Relaxed structures from a DFT study of an O vacancy near the interface of amorphous HfO2 on amorphous In2O3

They can include metastable forms and reference structures, such as a clean host or a free molecule. Learned potentials proposed many of the starting structures, and made any amorphous part.

A reaction's end (H2Hf40In52O157), relaxed in r2SCAN:
251
Lattice="11 0 0 0 11 0 0 0 26.2338" pbc="T T T"
H 6.09 9.163 0.004
Hf 5.463 5.577 0.288
O 9.723 6.914 0.275
Hf 8.007 7.803 0.319
O 10.88 4.481 0.419
O 0.86 0.837 0.483
O 3.758 6.489 0.532
In 9.667 0.116 0.627
O 7.558 0.444 0.557
In 1.704 5.628 0.747
O 2.604 3.634 0.972
O 2.371 9.737 1.094
In 0.595 2.792 1.313
In 5.494 0.117 1.454
O 6.461 7.179 1.52
In 3.887 8.345 1.525
O 3.65 1.283 1.586
O 8.743 9.195 1.7
O 9.674 1.877 1.898
In 10.925 8.425 1.963
In 7.79 3.038 2.061
O 5.548 4.618 2.053
O 1.75 7.388 2.137
In 2.017 0.226 2.488
O 6.061 1.922 2.465
In 4.184 3.074 2.652
O 8.189 4.965 2.823
O 1.001 4.926 2.861
O 0.168 10.234 3.135
O 1.191 2.007 3.227
In 7.514 9.349 3.338
In 6.353 6.091 3.415
In 10.072 5.373 3.543
O 4.336 7.429 3.503
O 5.647 10.264 3.552
O 10.213 7.481 3.76
In 10.082 1.461 3.945
In 2.374 6.458 3.893
O 8.092 2.294 4.099
O 3.458 4.495 4.146
O 7.272 7.667 4.411
O 2.688 10.628 4.508
In 6.346 1.077 4.575
O 4.381 2.056 4.631
In 1.504 3.631 4.592
O 10.37 3.492 4.69
O 8.129 10.693 4.813
In 4.277 9.105 4.889
In 0.82 9.676 5.104
O 2.268 8.118 5.328
O 6.383 5.101 5.374
In 8.247 3.709 5.639
O 1.322 5.606 5.603
In 9.012 7.588 5.603
O 10.706 0.563 5.707
O 9.239 5.559 5.662
In 4.762 3.787 5.81
In 3.209 0.933 6.146
O 6.662 2.481 6.292
O 5.109 10.794 6.292
O 1.815 2.596 6.381
O 10.381 8.956 6.496
O 4.64 7.983 6.676
In 8.995 10.595 6.69
In 10.787 5.01 7.002
In 2.65 6.796 7.038
In 6.044 6.399 7.138
O 7.618 7.937 7.149
O 4.196 5.263 7.249
O 9.647 3.184 7.426
In 0.338 1.641 7.527
O 4.181 2.398 7.474
O 1.879 10.937 7.618
In 5.965 1.394 7.898
In 5.711 9.388 7.937
O 7.412 10.801 8.096
O 1.58 5.071 8.158
O 10.102 6.502 8.308
O 10.129 0.165 8.416
In 2.973 3.665 8.571
O 7.304 5.176 8.576
O 1.705 7.752 8.61
In 0.389 9.336 8.599
In 8.288 7.219 9.066
O 5.988 7.676 9.113
O 4.693 10.993 9.08
O 1.505 2.212 9.361
In 8.714 3.53 9.354
In 2.654 0.397 9.632
O 6.623 2.405 9.624
In 0.703 6.106 9.723
O 9.577 8.901 9.694
O 10.455 4.405 10.02
In 8.623 10.842 10.007
O 4.062 4.231 10.196
In 6.053 4.514 10.165
O 1.348 10.026 10.471
O 9.337 1.839 10.641
In 5.573 0.858 10.911
O 6.674 10.033 10.864
In 0.364 2.907 11.102
O 7.944 7.329 11.175
O 3.589 7.455 11.245
In 5.696 8.028 11.173
O 7.841 4.285 11.307
O 3.59 1.185 11.374
O 0.481 7.181 11.462
O 1.688 4.749 11.552
O 5.752 5.925 11.727
In 9.706 8.293 11.812
In 2.019 8.627 11.864
In 3.675 5.442 11.971
O 9.05 10.307 12.064
In 8.296 2.613 12.443
O 6.752 1.211 12.529
O 0.957 1.606 12.746
In 7.682 5.893 12.734
O 10.241 3.699 12.893
In 0.234 5.526 12.944
In 3.034 2.279 13.085
O 4.482 3.717 13.12
O 5.851 8.676 13.206
In 7.211 10.265 13.222
In 10.518 0.013 13.317
O 0.227 9.064 13.305
O 9.517 6.809 13.405
O 3.14 9.081 13.561
O 9.286 1.577 14.024
O 7.227 3.498 14.188
O 1.633 3.915 14.23
O 3.986 6.101 14.163
O 3.661 1.018 14.616
Hf 0.133 2.665 14.616
O 6.727 6.032 14.574
Hf 4.542 8.102 14.726
O 8.752 9.292 14.676
Hf 5.423 4.325 14.806
O 0.793 6.427 14.752
In 2.259 10.428 14.844
O 0.519 0.55 15.146
Hf 10.458 8.037 15.125
O 6.912 0.356 15.151
Hf 2.452 5.512 15.528
Hf 7.954 2.209 15.622
O 9.699 3.65 15.662
O 1.223 8.818 15.736
O 3.612 3.86 15.931
O 6.193 8.428 15.858
O 3.882 9.754 16.092
Hf 4.943 0.625 16.198
O 5.917 2.606 16.264
O 9.249 6.541 16.273
O 3.368 7.181 16.349
Hf 7.167 6.833 16.444
Hf 8.093 10.069 16.478
O 9.154 0.827 16.592
O 0.901 2.454 16.613
O 5.719 5.361 16.706
O 10.062 9.365 16.894
Hf 9.409 4.749 17.299
Hf 0.108 0.755 17.394
O 1.766 5.065 17.38
Hf 2.293 8.51 17.406
O 8.058 3.233 17.481
O 6.267 10.71 17.475
O 3.673 1.169 17.628
Hf 2.588 3.119 17.645
O 7.848 8.357 17.769
O 1.546 10.406 17.872
Hf 6.258 3.988 18.001
O 0.679 7.482 18.16
O 7.661 5.616 18.252
O 4.416 3.444 18.549
O 10.627 4.443 18.792
Hf 9.917 8.599 18.798
O 8.496 10.358 18.808
O 1.504 1.656 18.949
O 10.092 1.526 19.042
Hf 6.582 9.641 19.109
O 3.177 9.01 19.243
Hf 2.935 0.133 19.365
Hf 1.242 5.808 19.378
O 5.847 7.809 19.408
O 2.141 3.87 19.634
O 3.183 6.236 19.616
O 9.099 7.147 19.899
O 4.983 10.714 19.875
Hf 0.242 2.907 20.12
O 6.151 4.449 20.087
Hf 7.159 6.372 20.234
O 10.506 9.842 20.26
Hf 8.962 0.541 20.421
Hf 4.111 3.655 20.519
O 7.224 1.756 20.565
Hf 4.053 7.635 20.573
O 0.578 7.372 20.696
O 3.666 1.686 20.767
O 7.2 10.182 21.044
O 0.307 4.878 21.188
O 1.923 10.71 21.195
O 9.583 2.44 21.348
O 8.455 5.085 21.276
Hf 5.655 0.762 21.486
O 5.513 6.625 21.575
Hf 7.479 3.439 21.831
Hf 9.928 6.478 21.825
Hf 0.881 9.043 21.756
O 1.095 2.446 21.967
O 3.233 4.703 21.974
O 7.843 7.559 21.987
O 5.398 2.806 22.131
O 2.846 8.008 22.147
O 9.303 0.06 22.373
O 4.206 10.89 22.628
O 10.05 8.478 22.659
Hf 2.436 1.065 22.763
Hf 8.049 9.491 22.886
Hf 1.352 4.411 23.02
O 6.49 4.744 23.165
Hf 10.184 1.731 23.291
O 0.638 6.391 23.255
O 6.731 0.284 23.446
Hf 6.614 6.741 23.439
O 8.201 2.712 23.532
Hf 4.474 4.377 23.618
O 6.125 8.797 23.576
O 0.774 0.514 23.758
O 3 2.805 23.78
O 9.189 6.163 23.846
O 1.196 8.938 23.868
O 10.794 3.573 24.008
Hf 2.708 7.271 24.142
O 4.699 6.387 24.163
O 2.577 5.196 24.449
Hf 4.919 10.33 24.359
Hf 10.542 7.727 24.663
O 3.07 0.443 24.778
O 8.519 8.722 24.787
O 9.31 0.999 24.986
O 3.571 8.929 25.031
Hf 7.365 1.625 25.127
In 9.34 4.591 25.256
O 7.032 6.342 25.44
O 4.981 3.85 25.52
H 6.4 8.991 25.546
Hf 1.637 10.193 25.495
O 5.388 0.995 25.551
O 1.293 7.219 25.653
In 3.529 2.247 25.855
O 7.851 3.386 26.172
O 10.784 9.397 26.183

A reaction's end (H2Hf40In52O157), relaxed in r2SCAN:
251
Lattice="11 0 0 0 11 0 0 0 26.2338" pbc="T T T"
Hf 5.449 5.606 0.242
H 6.094 9.182 0.187
O 9.792 6.966 0.316
Hf 8.031 7.769 0.306
O 10.877 4.501 0.403
O 0.984 0.846 0.466
O 3.746 6.54 0.514
In 9.729 0.109 0.642
O 7.619 0.541 0.588
In 1.681 5.672 0.78
O 2.601 3.694 0.942
O 2.713 9.827 1.044
In 0.636 2.811 1.277
In 5.622 0.471 1.372
O 3.707 1.383 1.546
O 6.417 7.196 1.483
In 3.841 8.233 1.723
O 8.705 9.203 1.654
O 9.736 1.902 1.852
O 5.494 4.661 2.011
In 10.851 8.406 1.968
In 7.883 3.064 2.057
O 1.757 7.478 2.181
In 2.078 0.227 2.457
O 5.356 9.747 2.475
O 6.107 2.062 2.583
In 4.138 3.154 2.663
O 1.008 4.984 2.849
O 8.194 5.006 2.765
O 0.171 10.266 3.031
O 1.257 2.031 3.186
In 7.299 9.295 3.191
In 6.331 6.038 3.416
In 10.063 5.384 3.562
O 4.291 7.343 3.616
O 10.219 7.492 3.774
In 10.156 1.509 3.897
In 2.281 6.452 3.952
O 8.162 2.288 4.12
O 3.437 4.499 4.176
O 7.207 7.657 4.353
O 2.642 10.569 4.454
In 6.356 1.155 4.626
O 4.36 2.025 4.608
O 10.396 3.516 4.649
In 1.508 3.622 4.616
O 7.816 10.598 4.744
In 4.13 8.997 4.992
In 0.729 9.647 5.043
O 6.369 5.059 5.374
O 2.171 8.092 5.386
O 10.609 0.527 5.646
O 1.297 5.566 5.642
In 8.92 7.594 5.57
In 8.25 3.7 5.679
O 9.222 5.565 5.652
In 4.735 3.755 5.825
In 3.18 0.873 6.115
O 5.062 10.652 6.087
O 6.646 2.472 6.321
O 1.784 2.522 6.355
O 10.291 8.953 6.457
In 8.897 10.59 6.606
O 4.559 7.894 6.761
In 10.754 5.021 7.035
In 2.622 6.745 7.106
O 7.542 7.9 7.136
In 6.01 6.33 7.179
O 4.173 5.186 7.289
O 9.632 3.18 7.412
In 0.3 1.6 7.514
O 4.152 2.326 7.458
O 1.833 10.892 7.589
In 5.955 1.402 7.949
In 5.706 9.336 7.916
O 7.354 10.783 8.057
O 1.565 5.037 8.187
O 10.078 6.505 8.335
O 10.063 0.137 8.36
In 2.963 3.618 8.587
O 7.294 5.133 8.59
O 1.666 7.735 8.647
In 0.335 9.311 8.563
O 4.674 10.949 9.027
In 8.255 7.209 9.073
O 5.989 7.638 9.138
O 1.486 2.171 9.353
In 8.706 3.509 9.36
In 2.631 0.347 9.602
O 6.611 2.379 9.67
In 0.684 6.09 9.747
O 9.545 8.886 9.698
O 10.444 4.386 10.017
In 8.607 10.825 9.989
O 4.054 4.181 10.218
In 6.045 4.488 10.192
O 1.302 10.012 10.469
O 9.337 1.815 10.643
In 5.557 0.81 10.915
O 6.668 10.008 10.862
In 0.362 2.89 11.093
O 7.936 7.312 11.196
In 5.693 8.002 11.188
O 7.843 4.265 11.321
O 3.587 7.433 11.25
O 3.574 1.123 11.36
O 0.476 7.167 11.488
O 1.679 4.732 11.557
O 5.745 5.897 11.753
In 9.701 8.281 11.812
In 2.018 8.618 11.842
In 3.664 5.419 11.972
O 9.045 10.295 12.067
In 8.287 2.581 12.438
O 6.732 1.189 12.54
O 0.97 1.6 12.748
In 7.693 5.87 12.741
O 10.243 3.679 12.895
In 0.232 5.51 12.956
In 3.052 2.242 13.059
O 4.477 3.695 13.131
O 5.849 8.666 13.22
In 7.214 10.249 13.222
In 10.538 0.018 13.279
O 0.221 9.062 13.319
O 9.522 6.799 13.421
O 3.133 9.053 13.56
O 9.29 1.561 14.024
O 7.231 3.492 14.188
O 1.631 3.918 14.241
O 3.995 6.082 14.172
O 3.671 0.998 14.611
Hf 0.142 2.656 14.609
O 6.738 6.025 14.58
Hf 4.543 8.084 14.725
O 8.733 9.254 14.697
Hf 5.426 4.319 14.803
O 0.8 6.424 14.759
In 2.259 10.411 14.829
O 0.525 0.538 15.141
Hf 10.467 8.031 15.116
O 6.921 0.351 15.156
Hf 2.454 5.502 15.526
Hf 7.965 2.206 15.616
O 9.711 3.645 15.66
O 1.232 8.807 15.746
O 3.62 3.851 15.937
O 6.176 8.408 15.883
O 3.878 9.745 16.097
Hf 4.956 0.612 16.185
O 5.929 2.597 16.268
O 9.269 6.538 16.285
Hf 7.178 6.828 16.438
O 3.376 7.165 16.356
Hf 8.108 10.07 16.476
O 9.164 0.827 16.595
O 0.913 2.443 16.614
O 5.732 5.354 16.71
O 10.086 9.39 16.902
Hf 9.43 4.745 17.293
Hf 0.12 0.736 17.376
O 1.774 5.057 17.385
Hf 2.317 8.508 17.4
O 8.076 3.232 17.479
O 6.277 10.694 17.47
O 3.69 1.166 17.621
Hf 2.603 3.11 17.634
O 7.872 8.354 17.773
O 1.565 10.398 17.88
Hf 6.276 3.982 17.996
O 0.699 7.483 18.175
O 7.678 5.614 18.255
O 4.434 3.439 18.546
O 10.642 4.442 18.8
Hf 9.936 8.598 18.788
O 8.508 10.36 18.812
O 1.525 1.649 18.95
O 10.115 1.516 19.037
Hf 6.602 9.635 19.103
Hf 2.958 0.13 19.346
O 3.206 8.999 19.251
Hf 1.263 5.805 19.374
O 5.872 7.8 19.42
O 2.158 3.865 19.634
O 3.213 6.216 19.621
O 5.011 10.73 19.849
O 9.133 7.139 19.903
Hf 0.265 2.902 20.103
O 6.176 4.451 20.091
Hf 7.192 6.372 20.224
O 10.521 9.832 20.266
Hf 8.992 0.533 20.413
O 7.256 1.76 20.548
Hf 4.127 3.66 20.505
Hf 4.077 7.621 20.573
O 0.616 7.37 20.716
O 3.686 1.691 20.765
O 7.217 10.177 21.051
O 0.332 4.883 21.194
O 1.946 10.706 21.182
O 9.61 2.439 21.341
O 8.481 5.095 21.289
Hf 5.683 0.772 21.453
O 5.553 6.632 21.601
Hf 7.513 3.439 21.812
Hf 9.964 6.485 21.828
Hf 0.916 9.046 21.759
O 1.111 2.439 21.96
O 3.266 4.716 21.963
O 7.88 7.581 21.99
O 5.427 2.808 22.125
O 2.887 7.994 22.159
O 9.331 0.066 22.373
O 4.239 10.865 22.576
Hf 2.472 1.063 22.729
O 10.088 8.492 22.677
Hf 8.09 9.494 22.887
Hf 1.387 4.419 23.012
O 6.535 4.732 23.168
Hf 10.246 1.727 23.269
O 0.651 6.389 23.279
O 6.759 0.308 23.419
Hf 6.682 6.725 23.441
O 8.264 2.733 23.522
Hf 4.513 4.38 23.596
O 0.822 0.501 23.737
O 6.199 8.793 23.662
O 3.012 2.821 23.751
O 9.2 6.184 23.852
O 1.25 8.939 23.874
O 10.84 3.563 24.007
O 4.771 6.375 24.213
Hf 2.761 7.274 24.156
Hf 4.959 10.336 24.303
O 2.626 5.209 24.424
O 3.127 0.467 24.732
Hf 10.591 7.749 24.672
O 8.569 8.736 24.818
O 9.36 0.987 24.984
O 3.638 8.945 24.993
Hf 7.44 1.636 25.079
In 9.356 4.572 25.217
O 7.095 6.29 25.446
O 5.444 0.962 25.542
O 4.993 3.836 25.5
Hf 1.744 10.183 25.502
O 1.341 7.245 25.661
H 6.372 9.144 25.713
In 3.489 2.292 25.818
O 7.876 3.377 26.153
O 10.89 9.43 26.206

A reaction's end (H2Hf40In52O157), relaxed in r2SCAN:
251
Lattice="11 0 0 0 11 0 0 0 26.2338" pbc="T T T"
Hf 5.42 5.615 0.205
O 9.772 6.975 0.316
Hf 8.006 7.783 0.29
O 10.849 4.499 0.415
O 0.986 0.836 0.471
O 3.705 6.535 0.482
O 7.595 0.449 0.563
In 9.73 0.095 0.656
In 1.664 5.67 0.801
O 2.581 3.69 0.936
O 2.754 9.834 1.054
In 0.615 2.801 1.267
In 5.593 0.474 1.396
O 6.291 7.307 1.412
O 3.694 1.399 1.555
In 3.9 8.228 1.702
O 8.707 9.183 1.663
O 9.703 1.895 1.853
O 5.486 4.696 1.994
In 10.853 8.397 1.966
In 7.87 3.121 2.06
O 1.77 7.495 2.173
In 2.071 0.231 2.461
O 6.108 2.087 2.56
In 4.136 3.18 2.65
O 5.328 9.821 2.624
O 8.176 5.086 2.71
O 0.994 5.005 2.85
O 0.169 10.264 3.018
O 1.23 2.038 3.18
In 7.311 9.347 3.198
In 6.293 6.085 3.402
In 10.042 5.401 3.554
O 4.3 7.345 3.61
O 10.243 7.504 3.788
In 10.127 1.54 3.904
In 2.273 6.479 3.945
O 8.141 2.36 4.117
O 3.429 4.521 4.162
O 7.225 7.682 4.318
O 2.633 10.599 4.46
In 6.35 1.191 4.62
O 4.36 2.055 4.598
O 10.389 3.545 4.649
In 1.502 3.639 4.6
O 7.84 10.66 4.734
In 4.142 9.036 4.957
In 0.725 9.662 5.033
O 6.357 5.091 5.36
O 2.181 8.119 5.37
O 10.606 0.55 5.641
O 1.306 5.586 5.637
O 9.213 5.587 5.646
In 8.923 7.617 5.562
In 8.231 3.735 5.705
In 4.724 3.785 5.818
In 3.179 0.897 6.113
O 5.067 10.687 6.078
O 1.779 2.544 6.344
O 6.636 2.499 6.325
O 10.292 8.975 6.456
In 8.899 10.612 6.61
O 4.565 7.927 6.734
In 10.759 5.039 7.016
In 2.624 6.774 7.093
O 7.542 7.925 7.121
In 6.005 6.358 7.173
O 4.169 5.216 7.285
O 9.633 3.204 7.417
In 0.302 1.622 7.511
O 4.147 2.353 7.453
O 1.834 10.917 7.592
In 5.701 9.363 7.903
In 5.95 1.425 7.951
O 7.353 10.805 8.055
O 1.561 5.055 8.181
O 10.071 6.508 8.327
O 10.064 0.16 8.361
In 2.961 3.64 8.587
O 7.293 5.15 8.582
O 1.661 7.753 8.634
In 0.341 9.338 8.561
O 4.673 10.971 9.025
In 8.254 7.23 9.061
O 5.988 7.662 9.124
O 1.485 2.191 9.353
In 8.716 3.533 9.368
In 2.632 0.369 9.607
O 6.611 2.393 9.673
In 0.678 6.109 9.735
O 9.548 8.901 9.69
O 10.446 4.409 10.046
In 8.606 10.841 9.99
O 4.057 4.195 10.215
In 6.048 4.5 10.187
O 1.308 10.025 10.469
O 9.34 1.831 10.645
In 5.558 0.828 10.92
O 6.665 10.022 10.862
In 0.368 2.897 11.1
O 7.938 7.327 11.186
O 3.588 7.441 11.243
In 5.69 8.017 11.179
O 7.841 4.276 11.327
O 3.574 1.138 11.367
O 0.481 7.174 11.481
O 1.687 4.732 11.569
O 5.746 5.913 11.743
In 9.706 8.289 11.804
In 2.022 8.626 11.84
In 3.669 5.426 11.973
O 9.048 10.3 12.065
In 8.293 2.591 12.445
O 6.741 1.195 12.541
In 7.689 5.89 12.733
O 0.969 1.598 12.751
O 10.248 3.68 12.906
In 0.23 5.514 12.947
In 3.05 2.251 13.074
O 4.489 3.696 13.129
O 5.855 8.664 13.218
In 7.217 10.252 13.22
In 10.54 0.016 13.283
O 0.227 9.061 13.319
O 9.524 6.805 13.413
O 3.138 9.048 13.561
O 9.294 1.558 14.028
O 7.236 3.482 14.2
O 1.646 3.899 14.246
O 3.995 6.08 14.17
O 3.674 0.993 14.616
Hf 0.146 2.65 14.614
O 6.738 6.019 14.576
Hf 4.55 8.079 14.724
O 8.741 9.251 14.695
Hf 5.434 4.311 14.803
O 0.801 6.41 14.757
In 2.263 10.403 14.833
O 0.529 0.53 15.146
Hf 10.471 8.025 15.115
O 6.926 0.341 15.158
Hf 2.459 5.493 15.526
Hf 7.971 2.195 15.624
O 9.717 3.636 15.669
O 1.238 8.794 15.75
O 3.628 3.844 15.939
O 6.186 8.401 15.88
O 3.884 9.735 16.099
Hf 4.96 0.603 16.189
O 5.934 2.585 16.276
O 9.272 6.528 16.283
Hf 7.184 6.817 16.437
O 3.383 7.155 16.358
Hf 8.111 10.056 16.476
O 9.168 0.813 16.6
O 0.917 2.433 16.621
O 5.74 5.344 16.71
O 10.088 9.371 16.903
Hf 9.435 4.736 17.3
Hf 0.125 0.726 17.381
O 1.782 5.048 17.388
Hf 2.323 8.494 17.406
O 8.082 3.221 17.486
O 6.283 10.682 17.474
O 3.692 1.152 17.626
Hf 2.608 3.098 17.634
O 7.872 8.341 17.777
O 1.569 10.383 17.884
Hf 6.281 3.97 17.997
O 0.706 7.471 18.184
O 7.682 5.604 18.257
O 4.44 3.425 18.547
O 10.649 4.428 18.803
Hf 9.941 8.587 18.793
O 8.514 10.343 18.82
O 10.12 1.501 19.043
O 1.53 1.632 18.955
Hf 6.607 9.621 19.106
O 3.209 8.979 19.263
Hf 2.961 0.113 19.351
Hf 1.271 5.792 19.379
O 5.877 7.788 19.437
O 2.163 3.848 19.634
O 3.222 6.198 19.634
O 5.014 10.718 19.849
O 9.146 7.12 19.9
Hf 0.271 2.887 20.108
O 6.184 4.434 20.093
Hf 7.199 6.356 20.227
O 10.527 9.815 20.277
Hf 8.999 0.518 20.421
Hf 4.132 3.642 20.505
O 7.26 1.74 20.553
Hf 4.085 7.6 20.593
O 0.63 7.354 20.73
O 3.689 1.671 20.771
O 7.217 10.163 21.056
O 0.339 4.868 21.195
O 1.956 10.685 21.192
O 9.613 2.427 21.346
O 8.486 5.08 21.294
Hf 5.681 0.754 21.455
O 5.565 6.605 21.616
Hf 7.519 3.42 21.812
Hf 9.967 6.474 21.832
Hf 0.927 9.026 21.774
O 1.113 2.422 21.968
O 3.268 4.692 21.962
O 7.892 7.567 21.984
O 5.431 2.791 22.127
O 2.901 7.965 22.186
O 9.331 0.054 22.383
O 4.253 10.843 22.589
Hf 2.478 1.043 22.738
O 10.097 8.483 22.688
Hf 8.088 9.479 22.887
Hf 1.383 4.407 23.014
O 6.545 4.708 23.176
Hf 10.249 1.714 23.279
O 0.625 6.364 23.293
O 6.771 0.279 23.436
O 8.26 2.703 23.522
Hf 6.716 6.699 23.451
Hf 4.52 4.362 23.589
O 0.825 0.487 23.747
O 6.207 8.757 23.662
O 3.014 2.805 23.755
O 9.168 6.18 23.846
O 1.272 8.923 23.891
O 10.832 3.557 24.013
O 4.802 6.347 24.245
Hf 2.779 7.261 24.193
Hf 4.986 10.307 24.314
O 2.637 5.201 24.407
O 3.135 0.444 24.734
Hf 10.589 7.741 24.679
O 8.572 8.735 24.823
O 9.367 0.985 25.004
O 3.673 8.922 25.029
Hf 7.44 1.617 25.085
In 9.336 4.572 25.22
O 4.982 3.825 25.5
O 7.124 6.245 25.472
Hf 1.756 10.174 25.519
O 5.44 0.956 25.553
O 1.328 7.223 25.665
In 3.482 2.282 25.817
O 7.871 3.349 26.155
H 6.119 9.188 26.185
O 10.898 9.424 26.209
H 6.64 9.751 26.16

A reaction's end (H2Hf40In52O157), relaxed in r2SCAN:
251
Lattice="11 0 0 0 11 0 0 0 26.2338" pbc="T T T"
Hf 7.824 8.019 0.226
Hf 5.487 5.594 0.276
O 9.628 7.117 0.301
O 10.871 4.546 0.431
O 0.926 0.897 0.501
O 3.744 6.455 0.48
In 9.729 0.191 0.671
In 1.707 5.625 0.664
O 7.639 0.809 0.779
O 2.633 3.65 0.975
O 2.342 9.738 1.1
H 4.916 9.578 1.162
In 0.653 2.861 1.345
In 5.624 0.31 1.458
O 6.469 7.193 1.531
In 3.688 8.237 1.509
O 3.696 1.288 1.597
O 8.664 9.335 1.656
O 9.8 1.956 1.917
In 10.815 8.39 1.872
In 7.851 2.913 2.027
O 5.481 4.684 2.052
O 1.677 7.352 2.117
In 2.023 0.238 2.466
O 6.028 2.06 2.593
In 4.146 3.114 2.675
O 0.994 4.886 2.866
O 8.168 4.8 2.974
O 0.135 10.235 3.094
O 1.269 2.019 3.261
In 7.515 9.301 3.346
In 6.391 6.041 3.394
O 5.677 10.3 3.429
In 10.074 5.364 3.537
O 4.254 7.49 3.457
O 10.124 7.483 3.706
In 10.179 1.453 3.946
In 2.332 6.452 3.889
O 8.159 2.112 4.099
O 3.449 4.523 4.174
O 7.209 7.633 4.424
O 2.671 10.599 4.483
In 6.326 1.034 4.601
In 1.51 3.639 4.634
O 4.327 2.045 4.653
O 10.374 3.479 4.703
In 4.258 9.104 4.868
O 8.007 10.544 4.925
In 0.788 9.638 5.054
O 2.239 8.1 5.325
O 6.368 5.08 5.372
In 8.239 3.679 5.517
O 1.278 5.609 5.601
In 8.974 7.573 5.601
O 10.713 0.518 5.708
O 9.226 5.546 5.652
In 4.76 3.765 5.817
In 3.183 0.913 6.137
O 5.087 10.752 6.23
O 6.657 2.47 6.26
O 1.803 2.587 6.41
O 10.375 8.917 6.479
O 4.63 7.962 6.649
In 9 10.566 6.704
In 10.748 4.986 7.012
In 2.632 6.776 7.032
In 6.03 6.377 7.136
O 4.179 5.245 7.248
O 7.6 7.919 7.156
O 9.634 3.151 7.416
In 0.323 1.627 7.539
O 4.18 2.373 7.478
O 1.879 10.924 7.617
In 5.975 1.396 7.893
In 5.715 9.37 7.908
O 1.565 5.05 8.144
O 7.399 10.796 8.096
O 10.089 6.485 8.317
O 10.129 0.138 8.418
In 2.961 3.645 8.566
O 7.29 5.167 8.58
O 1.702 7.729 8.609
In 0.388 9.311 8.595
O 4.7 10.979 9.05
In 8.275 7.2 9.07
O 5.967 7.667 9.107
In 8.704 3.51 9.341
O 1.502 2.189 9.366
In 2.659 0.376 9.621
O 6.624 2.397 9.619
In 0.7 6.081 9.723
O 9.569 8.885 9.689
O 10.452 4.376 10.002
In 8.617 10.825 10.011
O 4.054 4.214 10.191
In 6.046 4.5 10.169
O 1.353 10.005 10.46
O 9.33 1.821 10.635
In 5.577 0.837 10.899
O 6.674 10.017 10.859
In 0.358 2.888 11.102
O 7.936 7.318 11.175
O 3.583 7.439 11.245
In 5.688 8.015 11.168
O 7.84 4.272 11.303
O 3.596 1.161 11.362
O 1.681 4.739 11.543
O 0.475 7.166 11.455
O 5.747 5.912 11.726
In 9.703 8.278 11.81
In 2.014 8.613 11.866
In 3.67 5.427 11.971
O 9.051 10.293 12.064
In 8.296 2.6 12.44
O 6.753 1.197 12.519
O 0.962 1.591 12.745
In 7.68 5.88 12.732
O 10.244 3.684 12.887
In 0.234 5.514 12.946
In 3.04 2.26 13.075
O 4.482 3.704 13.116
O 5.854 8.665 13.199
In 7.212 10.254 13.224
O 0.23 9.049 13.298
In 10.512 10.994 13.331
O 9.516 6.795 13.402
O 3.145 9.073 13.557
O 9.29 1.568 14.022
O 7.231 3.487 14.184
O 1.636 3.908 14.225
O 3.99 6.088 14.16
O 3.669 1.01 14.613
Hf 0.142 2.653 14.616
O 6.729 6.022 14.572
O 0.799 6.418 14.749
Hf 4.547 8.093 14.724
O 8.764 9.29 14.67
Hf 5.426 4.315 14.805
In 2.267 10.423 14.84
O 6.92 0.348 15.149
O 0.526 0.542 15.145
Hf 10.466 8.027 15.127
Hf 2.457 5.502 15.528
Hf 7.963 2.201 15.622
O 9.71 3.64 15.662
O 1.232 8.812 15.729
O 6.201 8.42 15.849
O 3.62 3.851 15.932
O 3.892 9.746 16.087
Hf 4.951 0.617 16.198
O 5.926 2.597 16.263
O 9.256 6.53 16.269
O 3.374 7.173 16.344
Hf 7.175 6.825 16.442
Hf 8.104 10.062 16.478
O 9.166 0.82 16.591
O 0.916 2.443 16.614
O 5.727 5.35 16.706
O 10.071 9.351 16.885
Hf 9.422 4.739 17.301
Hf 0.118 0.753 17.402
O 1.776 5.051 17.379
Hf 2.302 8.508 17.401
O 8.069 3.223 17.48
O 6.277 10.71 17.476
O 3.687 1.159 17.633
Hf 2.601 3.11 17.651
O 7.855 8.353 17.764
O 1.558 10.404 17.868
Hf 6.267 3.975 18.001
O 0.693 7.473 18.144
O 7.671 5.606 18.245
O 4.428 3.429 18.558
O 10.642 4.432 18.793
Hf 9.935 8.593 18.792
O 8.515 10.356 18.805
O 10.105 1.536 19.043
O 1.521 1.65 18.958
Hf 6.596 9.647 19.112
O 3.185 9.01 19.237
Hf 2.95 0.127 19.378
Hf 1.254 5.801 19.373
O 5.865 7.814 19.408
O 2.16 3.865 19.64
O 3.193 6.239 19.602
O 9.121 7.133 19.881
O 4.992 10.704 19.898
Hf 0.265 2.901 20.137
O 6.172 4.431 20.085
Hf 7.18 6.364 20.218
O 10.541 9.844 20.237
Hf 8.973 0.555 20.421
Hf 4.129 3.644 20.53
O 7.241 1.76 20.588
Hf 4.065 7.635 20.562
O 0.591 7.359 20.674
O 3.684 1.677 20.794
O 7.225 10.205 21.03
O 0.322 4.867 21.191
O 1.956 10.709 21.216
O 8.47 5.08 21.274
O 9.607 2.443 21.36
Hf 5.666 0.741 21.528
O 5.514 6.588 21.538
Hf 0.898 9.035 21.735
Hf 7.489 3.444 21.836
Hf 9.946 6.479 21.819
O 1.114 2.425 21.989
O 3.239 4.691 21.984
O 7.855 7.542 21.962
O 5.412 2.806 22.149
O 2.851 8.004 22.129
O 9.352 0.065 22.365
O 10.067 8.469 22.609
O 4.273 10.886 22.705
Hf 2.502 1.044 22.794
Hf 8.069 9.5 22.857
Hf 1.361 4.407 23.025
O 6.501 4.745 23.183
O 0.665 6.401 23.241
Hf 10.226 1.729 23.295
Hf 6.575 6.767 23.391
O 6.794 0.29 23.479
O 8.238 2.738 23.543
O 6.122 8.793 23.473
Hf 4.486 4.372 23.622
O 0.825 0.54 23.811
O 3.024 2.798 23.798
O 1.192 8.962 23.847
O 9.22 6.191 23.859
O 10.811 3.573 24.026
O 4.662 6.388 24.104
Hf 2.681 7.271 24.115
O 2.552 5.19 24.484
Hf 5.03 10.243 24.479
Hf 10.508 7.779 24.663
O 8.582 8.801 24.703
O 3.142 0.428 24.827
O 9.319 1 25.009
O 3.561 8.903 25.04
Hf 7.412 1.67 25.112
In 9.353 4.623 25.242
O 6.988 6.454 25.403
O 4.994 3.861 25.529
Hf 1.659 10.206 25.476
O 5.462 1.007 25.607
O 1.268 7.267 25.652
In 3.551 2.239 25.864
H 6.446 9.491 25.899
O 7.855 3.474 26.16
O 10.792 9.484 26.171
